Relaxed surfaces of Y5Ir2O12 (C2/m)

Miller indices refer to the conventional cell with roughly a = 12.3 Å, b = 5.9 Å, c = 7.2 Å, beta = 107.3°. A slab's termination, or an adsorbate's site, needn't be the most stable one. Unless it was free, the lattice is the bulk crystal's, which may come from another functional.

A (11-2) slab with NH3 added as an adsorbate (3 H, 12 Ir, 1 N, 72 O and 30 Y atoms, net moment 0.9 μB), relaxed in r2SCAN with the first 64 atoms held:
118
Lattice="11.969 0 0 -0.2946 13.663 0 0 0 23.6677" pbc="T T F"
O 1.007 6.222 6.372
O 0.86 13.053 6.372
O 3.844 0.055 6.63
O 1.787 3.575 6.589
O 3.697 6.887 6.63
O 1.64 10.406 6.588
Ir 2.68 5.259 6.717
Ir 2.533 12.09 6.717
O 9.458 3.422 6.937
O 9.311 10.254 6.937
O 7.686 0.23 7.002
O 4.368 4.261 6.963
O 7.539 7.061 7.002
O 4.221 11.092 6.964
Y 11.576 2.919 7.483
Y 11.428 9.75 7.483
Y 3.492 2.263 7.623
Y 7.599 2.37 7.649
Y 9.088 5.558 7.564
Y 3.345 9.094 7.623
Y 7.451 9.201 7.649
Y 8.941 12.389 7.564
Y 5.625 6.134 7.662
Y 5.478 12.966 7.663
O 10.786 0.7 7.766
O 10.639 7.532 7.766
Ir 0.415 6.59 8.138
Ir 0.268 13.422 8.137
O 1.436 1.513 8.288
O 5.508 1.534 8.333
O 7.217 4.577 8.336
O 11.317 4.947 8.286
O 1.288 8.344 8.288
O 5.36 8.365 8.333
O 7.07 11.409 8.336
O 11.17 11.779 8.286
O 2.108 5.614 8.508
O 1.961 12.446 8.508
O 8.532 1.913 9.536
O 8.384 8.744 9.536
Ir 10.229 0.988 9.731
O 11.283 2.673 9.711
O 9.175 6.046 9.748
Ir 10.082 7.82 9.731
O 11.135 9.504 9.711
O 9.028 12.877 9.748
O 3.337 2.831 9.831
O 5.045 5.914 9.847
O 3.19 9.662 9.831
O 4.898 12.746 9.847
O 11.955 0.046 10.085
O 11.808 6.878 10.085
Y 7.169 5.239 10.542
Y 7.022 12.071 10.542
Y 4.942 1.275 10.552
Y 1.369 1.894 10.616
Y 10.964 4.761 10.626
Y 3.082 5 10.584
Y 4.795 8.107 10.552
Y 1.222 8.725 10.616
Y 10.817 11.593 10.626
Y 2.935 11.832 10.584
O 6.325 3.123 11.083
O 6.178 9.954 11.083
O 2.968 0.312 11.29
O 1.115 4.068 11.313
O 2.844 7.174 11.335
O 0.974 10.896 11.331
O 7.006 0.492 11.446
Ir 8.044 2.187 11.433
O 8.978 3.952 11.415
O 6.861 7.34 11.427
Ir 7.908 9.019 11.432
O 8.813 10.793 11.423
O 9.734 1.257 11.624
O 9.605 8.092 11.632
O 4.078 4.363 12.412
O 3.929 11.227 12.682
O 0.769 1.57 12.791
O 10.985 5.407 12.847
O 10.781 12.236 12.835
O 4.866 1.591 12.888
O 6.872 5.07 12.893
O 0.719 8.409 12.869
O 4.748 8.533 12.863
O 6.672 11.891 12.883
Ir 5.619 10.258 13.033
Ir 5.721 3.429 13.05
O 7.451 2.489 13.405
O 7.355 9.332 13.385
Y 2.84 0.848 13.518
Y 10.688 0.79 13.507
Y 0.651 3.759 13.488
Y 2.802 7.63 13.526
Y 10.57 7.609 13.503
Y 0.417 10.652 13.515
Y 9.096 4.441 13.605
Y 8.918 11.28 13.606
Y 6.676 0.262 13.679
Y 6.612 7.068 13.671
O 10.643 2.917 14.186
O 2.133 5.514 14.196
O 10.464 9.754 14.165
O 8.523 13.41 14.227
O 2.603 2.891 14.347
O 8.756 6.56 14.261
O 1.642 12.493 14.262
Ir 3.806 4.526 14.352
O 4.63 6.374 14.412
Ir 3.341 11.53 14.484
O 2.363 9.889 14.57
O 4.229 13.208 14.632
O 5.04 10.586 14.813
O 5.41 3.596 14.951
N 3.499 4.762 16.394
H 2.511 4.695 16.605
H 3.85 5.69 16.623
H 4.015 4.055 16.907

A (11-2) slab (12 Ir, 72 O and 30 Y atoms, net moment 0.9 μB), relaxed in r2SCAN with the first 64 atoms held:
114
Lattice="11.969 0 0 -0.2946 13.663 0 0 0 23.6677" pbc="T T F"
O 1.007 6.222 6.372
O 0.86 13.053 6.372
O 3.844 0.055 6.63
O 1.787 3.575 6.589
O 3.697 6.887 6.63
O 1.64 10.406 6.588
Ir 2.68 5.259 6.717
Ir 2.533 12.09 6.717
O 9.458 3.422 6.937
O 9.311 10.254 6.937
O 7.686 0.23 7.002
O 4.368 4.261 6.963
O 7.539 7.061 7.002
O 4.221 11.092 6.964
Y 11.576 2.919 7.483
Y 11.428 9.75 7.483
Y 3.492 2.263 7.623
Y 7.599 2.37 7.649
Y 9.088 5.558 7.564
Y 3.345 9.094 7.623
Y 7.451 9.201 7.649
Y 8.941 12.389 7.564
Y 5.625 6.134 7.662
Y 5.478 12.966 7.663
O 10.786 0.7 7.766
O 10.639 7.532 7.766
Ir 0.415 6.59 8.138
Ir 0.268 13.422 8.137
O 1.436 1.513 8.288
O 5.508 1.534 8.333
O 7.217 4.577 8.336
O 11.317 4.947 8.286
O 1.288 8.344 8.288
O 5.36 8.365 8.333
O 7.07 11.409 8.336
O 11.17 11.779 8.286
O 2.108 5.614 8.508
O 1.961 12.446 8.508
O 8.532 1.913 9.536
O 8.384 8.744 9.536
Ir 10.229 0.988 9.731
O 11.283 2.673 9.711
O 9.175 6.046 9.748
Ir 10.082 7.82 9.731
O 11.135 9.504 9.711
O 9.028 12.877 9.748
O 3.337 2.831 9.831
O 5.045 5.914 9.847
O 3.19 9.662 9.831
O 4.898 12.746 9.847
O 11.955 0.046 10.085
O 11.808 6.878 10.085
Y 7.169 5.239 10.542
Y 7.022 12.071 10.542
Y 4.942 1.275 10.552
Y 1.369 1.894 10.616
Y 10.964 4.761 10.626
Y 3.082 5 10.584
Y 4.795 8.107 10.552
Y 1.222 8.725 10.616
Y 10.817 11.593 10.626
Y 2.935 11.832 10.584
O 6.325 3.123 11.083
O 6.178 9.954 11.083
O 2.968 0.317 11.289
O 1.122 4.072 11.325
O 0.976 10.895 11.328
O 7.01 0.492 11.448
Ir 8.049 2.186 11.437
O 8.979 3.953 11.417
O 2.848 7.165 11.356
O 6.856 7.338 11.431
Ir 7.908 9.019 11.432
O 8.813 10.791 11.421
O 9.736 1.255 11.625
O 9.603 8.089 11.631
O 4.078 4.283 12.389
O 3.935 11.242 12.677
O 0.757 1.56 12.789
O 10.781 12.229 12.833
O 4.883 1.579 12.888
O 6.872 5.063 12.89
O 10.988 5.401 12.853
O 0.715 8.409 12.866
O 4.74 8.557 12.856
O 6.677 11.894 12.882
Ir 5.621 10.268 13.031
Ir 5.749 3.406 13.056
O 7.474 2.484 13.429
O 7.351 9.333 13.386
Y 10.684 0.777 13.512
Y 2.841 0.851 13.514
Y 0.62 3.739 13.504
Y 10.57 7.608 13.508
Y 0.416 10.653 13.514
Y 9.092 4.44 13.61
Y 2.804 7.686 13.553
Y 8.919 11.271 13.608
Y 6.686 0.259 13.688
Y 6.617 7.068 13.67
O 10.631 2.904 14.177
Ir 3.768 4.561 14.231
O 8.751 6.561 14.247
O 10.464 9.75 14.16
O 1.644 12.494 14.248
O 8.525 13.399 14.226
O 2.601 2.916 14.267
O 2.14 5.515 14.291
O 4.599 6.378 14.321
O 2.372 9.889 14.544
Ir 3.345 11.54 14.48
O 4.229 13.213 14.632
O 5.041 10.595 14.811
O 5.325 3.662 14.943
